Relaxed crystal structures

Li2BeCl4 (Pmn21), relaxed in r2SCAN:
{"group": "Pmn2_1", "cell": {"a": 7.954, "b": 6.268, "c": 6.057}, "sites": [["Li", "4b", 0.2477, 0.3131, 0.005], ["Be", "2a", 0, 0.8208, 0.0075], ["Cl", "4b", 0.2125, 0.6768, 0.895], ["Cl", "2a", 0, 0.1285, 0.9013], ["Cl", "2a", 0, 0.8102, 0.3435]]}

Li2MgCl4 (Pmn21), relaxed in PBEsol:
{"group": "Pmn2_1", "cell": {"a": 7.913, "b": 6.749, "c": 6.234}, "sites": [["Li", "4b", 0.2477, 0.336, 0.005], ["Mg", "2a", 0, 0.8343, 0.006], ["Cl", "4b", 0.2413, 0.6671, 0.8842], ["Cl", "2a", 0, 0.1659, 0.8962], ["Cl", "2a", 0, 0.8128, 0.3829]]}

Li2MgCl4 (Pc), relaxed in r2SCAN:
{"group": "Pn", "cell": {"a": 7.835, "b": 6.83, "c": 6.299, "beta": 90.18}, "sites": [["Li", "2a", 0.25, 0.3333, 0], ["Li", "2a", 0.4992, 0.8308, 0.0007], ["Mg", "2a", 0.002, 0.8337, 0.0031], ["Cl", "2a", -0.0074, 0.8397, 0.3766], ["Cl", "2a", 0.2532, 0.3196, 0.3764], ["Cl", "2a", 0.508, 0.8422, 0.378], ["Cl", "2a", 0.7472, 0.3358, 0.3922]]}

Li2MgCl4 (Pc), relaxed in PBEsol:
{"group": "Pn", "cell": {"a": 7.811, "b": 6.823, "c": 6.237, "beta": 90.21}, "sites": [["Li", "2a", 0.25, 0.3336, 0], ["Li", "2a", 0.4982, 0.8318, 0.0004], ["Mg", "2a", 0.0022, 0.8347, 0.003], ["Cl", "2a", -0.0077, 0.8396, 0.3802], ["Cl", "2a", 0.2521, 0.3188, 0.3781], ["Cl", "2a", 0.508, 0.8407, 0.3792], ["Cl", "2a", 0.7474, 0.336, 0.3915]]}

Na2BeCl4 (Pmn21), relaxed in r2SCAN:
{"group": "Pmn2_1", "cell": {"a": 9.098, "b": 6.592, "c": 6.287}, "sites": [["Na", "4b", 0.247, 0.2671, 0.005], ["Be", "2a", 0, 0.8146, 0.0075], ["Cl", "4b", 0.187, 0.6663, 0.9223], ["Cl", "2a", 0, 0.0904, 0.8623], ["Cl", "2a", 0, 0.8569, 0.3275]]}

Li2MgBr4 (Pc), relaxed in r2SCAN:
{"group": "Pn", "cell": {"a": 8.272, "b": 7.221, "c": 6.701, "beta": 90.1}, "sites": [["Li", "2a", 0.25, 0.3334, 0], ["Li", "2a", 0.4992, 0.8355, 0.0003], ["Mg", "2a", 0.0009, 0.8332, 0.0025], ["Br", "2a", 0.0006, 0.8319, 0.3778], ["Br", "2a", 0.252, 0.3295, 0.3793], ["Br", "2a", 0.5011, 0.8386, 0.3801], ["Br", "2a", 0.7476, 0.334, 0.3798]]}

Li2MgCl4 (Cmc21), relaxed in PBEsol:
{"group": "Cmc2_1", "cell": {"a": 7.861, "b": 13.439, "c": 6.219}, "sites": [["Li", "8b", 0.2483, 0.4174, 0], ["Mg", "4a", 0, 0.167, 0.0026], ["Cl", "4a", 0, 0.1613, 0.3809], ["Cl", "4a", 0, 0.6667, 0.3873], ["Cl", "8b", 0.2557, 0.416, 0.38]]}

K2MgCl4 (P21), relaxed in r2SCAN:
{"group": "P2_1", "cell": {"a": 7.211, "b": 7.216, "c": 8.569, "beta": 108.71}, "sites": [["K", "2a", 0.77, 0.22, 0.566], ["K", "2a", 0.704, 0.2185, 0.0512], ["Mg", "2a", 0.2588, 0.2501, 0.1997], ["Cl", "2a", 0.0735, 0.2982, 0.9244], ["Cl", "2a", 0.0639, 0.2805, 0.3679], ["Cl", "2a", 0.4622, 0.9905, 0.25], ["Cl", "2a", 0.4992, 0.4826, 0.2666]]}

Li2MgBr4 (Pmn21), relaxed in r2SCAN:
{"group": "Pmn2_1", "cell": {"a": 8.397, "b": 7.148, "c": 6.7}, "sites": [["Li", "4b", 0.2484, 0.3332, 0], ["Mg", "2a", 0, 0.8326, 0.0001], ["Br", "4b", 0.2464, 0.6698, 0.8797], ["Br", "2a", 0, 0.1643, 0.8794], ["Br", "2a", 0, 0.8239, 0.3754]]}

Na2BeCl4 (Pc), relaxed in r2SCAN:
{"group": "Pn", "cell": {"a": 6.73, "b": 8.365, "c": 5.862, "beta": 80.38}, "sites": [["Na", "2a", 0.25, 0.3593, 0.985], ["Na", "2a", 0.559, 0.9325, 0.9696], ["Be", "2a", 0.119, 0.7825, 0.0024], ["Cl", "2a", 0.139, 0.758, 0.3391], ["Cl", "2a", 0.3542, 0.3015, 0.4363], ["Cl", "2a", 0.6497, 0.9768, 0.4245], ["Cl", "2a", 0.8579, 0.3393, 0.3239]]}

Na2MgCl4 (Pc), no spin, relaxed in r2SCAN:
{"group": "Pn", "cell": {"a": 8.473, "b": 8.47, "c": 5.537, "beta": 89.13}, "sites": [["Na", "2a", 0.25, 0.3474, 0.985], ["Na", "2a", 0.504, 0.864, 0.9861], ["Mg", "2a", 0.0289, 0.814, -0.07], ["Cl", "2a", 0.0213, 0.819, 0.4937], ["Cl", "2a", 0.7797, 0.6893, 0.9891], ["Cl", "2a", 0.0386, 0.0917, 0.9891], ["Cl", "2a", 0.2568, 0.6654, 0.9933]]}

Li2MgCl4 (Pna21), relaxed in r2SCAN:
{"group": "Pna2_1", "cell": {"a": 13.659, "b": 7.844, "c": 6.276}, "sites": [["Li", "4a", 0.917, 0.2469, 0.0001], ["Li", "4a", 0.1649, 0.4998, 0], ["Mg", "4a", 0.1673, 0.0034, 0.0023], ["Cl", "4a", 0.1702, 0.9959, 0.3777], ["Cl", "4a", 0.1704, 0.5119, 0.3778], ["Cl", "4a", 0.9097, 0.2454, 0.3774], ["Cl", "4a", 0.9178, 0.7521, 0.3898]]}

Na2BeCl4 (Pna21), relaxed in r2SCAN:
{"group": "Pna2_1", "cell": {"a": 15.934, "b": 7.072, "c": 5.856}, "sites": [["Na", "4a", 0.9344, 0.1453, 0.9436], ["Na", "4a", 0.2044, 0.6128, 0.95], ["Be", "4a", 0.1407, 0.1804, 0.0262], ["Cl", "4a", 0.1364, 0.1992, 0.3678], ["Cl", "4a", 0.0926, 0.9214, 0.9317], ["Cl", "4a", 0.2643, 0.2089, 0.9242], ["Cl", "4a", 0.0683, 0.3861, 0.8959]]}
